Relaxed structures from a DFT study of a regular O atom near the interface of amorphous HfO2 on amorphous InGa3Zn2O8

They can include metastable forms and reference structures, such as a clean host or a free molecule. Learned potentials proposed many of the starting structures, and made any amorphous part.

A reaction's end (Ga30HHf40In10O160Zn20, charge +1), relaxed in HSE06:
261
Lattice="11 0 0 0 11 0 0 0 25.96" pbc="T T T"
O 6.248 8.41 0.003
Ga 0.867 4.849 0.148
O 0.635 1.343 0.412
Ga 1.801 9.374 0.554
O 4.506 5.739 0.717
O 4.292 10.979 0.671
O 10.267 5.85 0.93
O 0.489 8.1 0.857
O 3.435 8.459 0.907
Zn 4.748 1.886 0.96
In 9.763 2.424 1.091
O 7.715 9.956 1.283
O 1.821 5.512 1.639
Zn 7.278 0.825 1.675
O 7.184 5.84 1.666
Zn 7.074 7.949 1.742
In 9.78 9.808 1.822
Zn 5.694 4.572 2.017
O 1.054 10.371 1.964
O 6.193 2.607 2.117
Ga 4.505 9.756 2.096
Ga 1.41 1.294 2.154
O 3.159 2.03 2.192
Ga 0.522 6.775 2.257
O 9.004 7.792 2.335
O 0.607 3.032 2.415
In 3.469 6.763 2.389
O 9.331 0.862 2.487
O 8.915 3.725 2.521
Ga 8.914 5.612 2.458
Zn 2.611 3.852 2.691
O 5.23 8.033 2.857
O 5.789 0.015 2.989
O 1.744 7.82 3.172
O 4.233 4.94 3.361
Zn 7.553 2.831 3.527
O 10.591 5.802 3.533
O 3.36 10.156 3.492
Zn 4.073 1.008 3.694
Ga 1.528 9.647 3.721
Ga 0.156 4.08 3.889
O 10.286 9.628 3.976
O 1.163 0.752 4.09
O 8.181 6.046 4.212
In 10.07 0.776 4.509
In 9.051 7.939 4.472
Ga 6.707 10.556 4.487
O 1.894 4.34 4.559
Ga 5.482 7.685 4.69
O 7.032 8.789 4.754
O 3.57 6.962 4.926
O 8.008 0.83 4.978
O 10.233 2.971 5.035
O 6.665 3.45 5.071
Ga 3.48 5.076 5.133
O 3.7 1.983 5.257
Ga 7.31 5.078 5.419
O 1.602 9.311 5.583
O 5.923 6.264 5.696
O 5.81 0.136 5.992
In 1.913 1.283 5.997
Ga 2.668 7.988 6.128
Zn 5.082 2.903 6.165
O 9.757 7.867 6.419
O 10.796 0.336 6.566
O 4.455 8.624 6.68
Zn 10.98 9.337 6.665
Ga 7.395 1.014 6.761
Ga 10.442 3.378 6.808
O 4.071 4.543 6.815
O 7.923 5.176 7.206
Ga 4.701 10.415 7.227
O 1.075 2.676 7.293
O 10.497 5.118 7.341
O 2.995 0.064 7.404
H 4.592 8.053 7.479
O 6.32 2.279 7.567
O 9.094 2.313 7.59
Zn 6.104 6.289 7.582
Ga 9.149 6.614 7.622
O 1.967 7.408 7.708
O 8.292 10.712 7.785
Ga 9.884 0.615 8.2
O 7.487 7.573 8.241
Zn 0.888 5.88 8.322
In 7.71 3.574 8.67
Ga 4.08 4.693 8.741
O 0.369 9.815 8.663
O 5.797 10.419 8.669
O 4.54 6.814 8.791
Ga 7.44 9.351 8.841
Ga 2.149 10.375 8.898
Zn 1.75 2.64 9.018
Zn 5.433 1.618 9.213
O 3.752 2.897 9.151
O 5.994 4.82 9.21
O 10.211 6.889 9.235
Ga 2.837 7.435 9.424
O 2.408 5.48 9.581
O 3.425 9.232 9.558
O 1.893 0.801 9.977
O 9.845 0.99 10.026
Ga 10.715 8.68 10.02
O 7.115 2.151 10.147
O 8.936 9.296 10.126
In 6.244 6.698 10.259
O 8.829 4.185 10.429
O 6.414 8.829 10.476
O 1.348 7.831 10.597
Ga 4.863 9.925 10.648
Ga 9.526 5.881 10.698
O 4.776 0.739 10.762
O 1.132 3.177 10.754
Ga 8.256 0.977 11.011
Zn 0.42 0.426 11.122
In 3.259 2.008 11.228
O 8.1 6.845 11.19
Ga 1.845 4.824 11.425
Zn 7.341 3.53 11.667
O 3.541 4.03 11.677
O 10.959 5.322 11.689
Ga 7.945 8.83 11.679
O 0.074 9.583 11.846
O 5.027 6.669 11.905
In 10.325 3.144 12.066
O 7.639 10.713 12.185
O 4.528 9.389 12.358
O 8.406 2.104 12.509
Ga 1.136 8.026 12.491
Ga 4.696 5.05 12.581
O 0.005 1.276 12.812
O 2.1 6.303 12.813
O 2.82 0.947 12.941
O 6.223 4.146 12.994
Zn 5.69 8.095 13.197
O 1.264 3.701 13.34
O 10.591 7.402 13.405
O 7.598 8.27 13.363
Zn 10.405 10.407 13.476
Zn 3.458 10.214 13.619
O 9.694 4.207 13.814
Hf 0.245 5.52 13.882
O 2.112 8.609 14.041
Hf 7.409 0.789 14.1
Hf 1.562 1.914 14.128
O 4.287 5.228 14.411
Zn 8.918 7.468 14.527
O 5.731 2.024 14.723
Hf 3.181 6.931 14.721
O 8.937 10.681 14.716
O 4.925 7.936 14.967
Hf 5.743 4.01 15.077
O 0.556 10.815 15.055
O 8.466 2.127 15.339
O 6.132 10.61 15.268
O 1.659 5.686 15.366
O 3.023 2.425 15.509
O 3.305 10.566 15.521
O 7.335 5.046 15.613
O 10.079 5.939 15.621
O 0.385 2.208 15.764
Hf 9.144 4.076 15.826
Hf 9.941 0.849 16.108
Hf 4.601 0.972 16.12
O 7.966 7.891 16.154
Hf 1.575 9.46 16.164
Hf 6.172 8.85 16.436
O 2.715 7.686 16.598
O 0.003 8.105 16.707
O 5.409 3.95 17.05
O 10.962 4.119 17.071
Hf 0.681 6.197 17.087
Hf 1.828 2.986 17.161
O 10.119 10.379 17.491
O 5.947 1.2 17.611
O 5.494 7.177 17.553
O 8.451 4.267 17.732
Hf 9.141 8.49 17.743
Hf 6.859 5.61 17.821
O 9.53 1.832 17.88
O 3.5 1.869 17.889
O 4.944 9.702 17.914
O 7.493 9.688 17.897
O 2.154 10.094 17.895
O 2.181 4.826 18.009
Hf 3.693 8.069 18.439
O 1.054 1.771 18.561
O 8.249 6.841 18.685
Hf 5.279 2.826 18.808
Hf 10.066 3.643 18.916
O 10.763 5.758 18.922
O 1.667 7.506 18.986
Hf 10.082 0.416 19.246
Hf 6.413 10.931 19.209
Hf 2.68 0.494 19.318
O 6.101 4.739 19.44
O 10.143 8.428 19.543
O 3.843 6.434 19.662
O 6.916 2.084 19.801
Hf 1.786 5.616 19.921
O 4.633 0.929 19.985
O 3.271 9.411 20.085
O 8.368 10.799 20.104
O 0.783 10.78 20.175
O 0.744 3.889 20.326
O 8.877 4.521 20.291
O 9.888 2.07 20.448
O 4.192 3.437 20.433
Hf 9.467 6.503 20.45
Hf 0.97 8.767 20.507
O 6.143 9.746 20.913
O 2.376 1.587 21.133
Hf 4.739 5.322 21.18
Hf 7.584 3.274 21.274
O 0.414 6.79 21.271
O 8.062 7.689 21.322
Hf 0.576 2.272 21.523
O 2.663 5.599 21.745
Hf 8.099 9.633 21.792
Hf 4.379 9.052 21.858
O 10.268 9.465 21.927
Hf 4.218 2.003 21.994
O 6.632 4.919 21.989
O 5.285 7.185 22.003
O 2.285 8.442 22.136
O 6.226 2.154 22.511
O 9.131 5.733 22.509
O 4.252 10.965 22.53
O 8.703 2.797 22.901
O 4.234 3.964 22.889
Hf 7.228 6.695 22.943
O 0.501 3.449 23.126
Hf 1.633 6.775 23.065
O 0.431 0.928 23.236
O 7.131 8.74 23.447
O 8.668 10.744 23.483
Hf 10.659 10.148 23.728
Hf 9.691 4.333 23.817
O 3.179 1.709 24.027
O 0.353 8.216 23.982
O 4.247 8.924 24.008
Hf 7.109 2.225 24.402
O 3.089 6.35 24.409
O 0.298 5.793 24.496
O 5.776 5.974 24.453
Hf 3.942 10.862 24.559
O 6.091 0.324 24.711
Hf 1.281 2.154 24.675
Hf 4.132 4.481 24.762
O 8.424 6.742 24.752
O 8.036 3.982 24.979
O 1.934 10.329 24.975
Hf 7.497 9.932 25.116
Hf 4.619 7.459 25.332
O 5.426 3.024 25.4
Hf 10.19 7.368 25.386
O 10.676 3.49 25.518
O 2.329 3.812 25.463
O 9.613 9.433 25.496
Zn 7.227 5.52 25.759
O 8.222 1.351 25.897

A reaction's end (Ga30HHf40In10O160Zn20, charge +1), relaxed in HSE06:
261
Lattice="11 0 0 0 11 0 0 0 25.96" pbc="T T T"
O 6.27 8.384 0.013
Ga 0.866 4.851 0.162
O 0.62 1.321 0.366
Ga 1.808 9.346 0.566
O 4.504 5.746 0.749
O 4.296 10.977 0.66
O 0.525 8.049 0.811
O 10.259 5.837 0.93
O 3.449 8.454 0.931
Zn 4.753 1.883 0.969
In 9.744 2.43 1.077
O 7.692 9.967 1.29
Zn 7.266 0.844 1.665
O 1.823 5.502 1.657
O 7.175 5.84 1.691
Zn 7.06 7.954 1.782
In 9.763 9.821 1.806
O 1.006 10.361 1.936
Ga 1.393 1.273 2.111
O 6.215 2.608 2.127
Zn 5.683 4.567 2.057
Ga 4.489 9.76 2.101
O 3.136 2.017 2.156
Ga 0.523 6.771 2.249
O 9.016 7.8 2.316
O 0.572 3.002 2.364
O 9.323 0.865 2.463
O 8.933 3.732 2.547
Ga 8.911 5.623 2.467
In 3.475 6.758 2.493
Zn 2.581 3.829 2.66
O 5.214 8.074 2.919
O 5.76 0.04 2.977
O 1.718 7.859 3.131
O 4.194 4.86 3.367
O 3.302 10.195 3.44
O 10.599 5.797 3.529
Zn 7.577 2.822 3.568
Zn 4.035 1.015 3.673
Ga 1.488 9.656 3.718
Ga 0.099 4.045 3.836
O 10.282 9.648 3.963
O 1.149 0.761 4.073
O 8.199 6.076 4.223
Ga 6.745 10.65 4.447
In 10.074 0.784 4.48
In 9.063 7.967 4.464
O 1.83 4.174 4.558
O 7.123 8.9 4.719
Ga 5.475 7.918 4.785
O 8.022 0.962 4.918
O 3.373 6.812 4.892
O 10.194 2.963 5.021
O 6.638 3.513 5.069
Ga 3.366 4.996 5.125
O 3.674 1.967 5.254
Ga 7.231 5.167 5.397
O 1.565 9.294 5.57
O 5.882 6.384 5.663
O 5.858 0.291 5.933
In 1.883 1.29 5.983
Zn 5.073 2.896 6.104
Ga 2.739 8.023 6.074
O 4.472 8.779 6.151
O 9.722 7.888 6.437
O 10.759 0.334 6.561
Ga 7.432 1.139 6.719
Zn 10.987 9.33 6.672
Ga 10.404 3.396 6.78
O 4.03 4.524 6.814
Ga 4.694 10.389 6.991
O 7.874 5.219 7.181
O 1.019 2.66 7.301
O 10.489 5.126 7.34
O 2.994 0.038 7.368
O 9.02 2.342 7.547
Zn 5.95 6.41 7.531
O 6.265 2.317 7.571
Ga 9.114 6.614 7.612
O 2.042 7.465 7.706
O 8.226 10.786 7.79
Ga 9.847 0.647 8.172
Zn 0.922 5.949 8.201
O 7.457 7.566 8.305
O 5.682 10.266 8.529
In 7.591 3.647 8.616
Ga 3.997 4.471 8.706
H 4.815 8.261 8.66
O 0.388 9.807 8.661
O 4.679 7.319 8.843
Ga 7.405 9.388 8.813
Ga 2.162 10.392 8.872
Zn 1.653 2.561 9.032
Zn 5.473 1.441 9.148
O 3.701 2.729 9.132
O 5.792 4.98 9.095
O 10.212 6.912 9.197
O 2.543 5.515 9.509
Ga 2.785 7.467 9.454
O 3.324 9.261 9.723
O 1.888 0.787 9.997
O 9.87 1.039 9.991
Ga 10.689 8.684 9.992
O 7.094 2.18 10.113
O 8.93 9.369 10.092
O 8.628 4.372 10.304
In 6.396 6.735 10.252
O 6.432 8.909 10.504
O 1.28 7.756 10.603
Ga 9.553 5.918 10.675
Ga 4.825 9.885 10.741
O 4.834 0.689 10.762
O 1.149 3.198 10.752
Ga 8.275 1.044 10.971
Zn 0.398 0.389 11.107
In 3.307 1.973 11.202
O 8.199 6.959 11.241
Ga 1.873 4.812 11.453
O 3.582 4.023 11.619
Zn 7.385 3.581 11.656
O 10.933 5.271 11.684
Ga 7.975 8.925 11.684
O 0.051 9.562 11.841
O 5.143 6.643 11.87
In 10.412 3.116 12.13
O 7.675 10.803 12.192
O 8.512 2.182 12.434
O 4.528 9.327 12.431
Ga 4.74 5.036 12.542
Ga 1.126 8.018 12.488
O 0.094 1.239 12.826
O 2.102 6.286 12.786
O 2.916 0.96 12.953
O 6.23 4.095 12.999
Zn 5.745 8.047 13.218
O 1.31 3.694 13.34
O 10.601 7.388 13.417
O 7.628 8.366 13.377
Zn 10.437 10.403 13.491
Zn 3.471 10.2 13.662
O 9.737 4.189 13.848
Hf 0.252 5.519 13.899
O 2.117 8.589 14.033
Hf 7.426 0.772 14.128
Hf 1.645 1.907 14.141
O 4.29 5.234 14.362
Zn 8.936 7.516 14.525
O 5.766 2.015 14.748
Hf 3.196 6.934 14.724
O 8.963 10.676 14.729
O 4.949 7.915 14.977
Hf 5.712 4 15.087
O 0.573 10.78 15.065
O 8.511 2.119 15.329
O 6.159 10.604 15.277
O 1.671 5.69 15.364
O 3.094 2.463 15.513
O 3.304 10.58 15.542
O 7.312 5.032 15.61
O 10.083 5.939 15.63
O 0.472 2.163 15.779
Hf 9.126 4.087 15.832
Hf 9.981 0.845 16.115
Hf 4.625 0.968 16.143
O 7.978 7.889 16.155
Hf 1.577 9.441 16.195
Hf 6.183 8.838 16.457
O 2.74 7.687 16.599
O 0.014 8.09 16.719
O 5.402 3.944 17.063
O 10.964 4.096 17.058
Hf 0.68 6.176 17.095
Hf 1.854 2.979 17.176
O 10.132 10.369 17.496
O 5.969 1.194 17.626
O 5.503 7.172 17.569
O 8.447 4.258 17.737
Hf 6.855 5.598 17.839
Hf 9.149 8.479 17.756
O 3.514 1.849 17.893
O 9.549 1.821 17.88
O 4.949 9.702 17.915
O 7.5 9.672 17.914
O 2.159 10.08 17.915
O 2.18 4.826 18.01
Hf 3.697 8.065 18.458
O 1.073 1.77 18.572
O 8.25 6.831 18.688
Hf 5.287 2.815 18.829
Hf 10.074 3.633 18.917
O 10.761 5.748 18.918
O 1.673 7.502 18.993
Hf 6.422 10.924 19.232
Hf 10.086 0.404 19.256
Hf 2.688 0.486 19.335
O 6.106 4.727 19.454
O 10.146 8.422 19.551
O 3.844 6.421 19.671
O 6.926 2.074 19.811
Hf 1.788 5.615 19.933
O 4.641 0.922 19.993
O 3.282 9.403 20.097
O 8.375 10.791 20.114
O 0.789 10.773 20.178
O 0.747 3.885 20.321
O 8.878 4.51 20.285
O 9.893 2.062 20.448
O 4.194 3.428 20.445
Hf 9.468 6.491 20.459
Hf 0.972 8.761 20.522
O 6.15 9.741 20.93
O 2.378 1.586 21.137
Hf 4.734 5.312 21.2
Hf 7.587 3.272 21.285
O 0.418 6.781 21.272
O 8.066 7.681 21.326
Hf 0.576 2.271 21.528
O 2.661 5.591 21.755
Hf 8.112 9.623 21.806
Hf 4.384 9.042 21.88
O 10.279 9.471 21.929
Hf 4.214 1.998 22.017
O 6.629 4.909 22.001
O 5.29 7.175 22.008
O 2.289 8.434 22.147
O 6.223 2.149 22.51
O 9.13 5.721 22.491
O 4.245 10.957 22.535
O 8.695 2.803 22.914
O 4.231 3.962 22.906
Hf 7.227 6.685 22.952
O 0.482 3.456 23.12
Hf 1.634 6.768 23.082
O 0.44 0.924 23.23
O 7.155 8.723 23.462
O 8.678 10.735 23.491
Hf 10.668 10.146 23.741
Hf 9.672 4.349 23.84
O 3.171 1.701 24.026
O 0.328 8.202 23.962
O 4.269 8.913 24.023
Hf 7.1 2.217 24.405
O 3.092 6.355 24.42
O 0.301 5.787 24.5
O 5.772 5.966 24.469
Hf 3.927 10.849 24.568
O 6.088 0.318 24.701
Hf 1.273 2.172 24.665
O 8.437 6.669 24.74
Hf 4.137 4.486 24.782
O 8.03 3.962 25.009
O 1.934 10.285 24.972
Hf 7.49 9.934 25.128
O 5.421 3.016 25.406
Hf 10.184 7.359 25.386
Hf 4.618 7.452 25.375
O 10.675 3.494 25.517
O 2.327 3.817 25.467
O 9.608 9.418 25.506
Zn 7.212 5.506 25.785
O 8.221 1.332 25.882
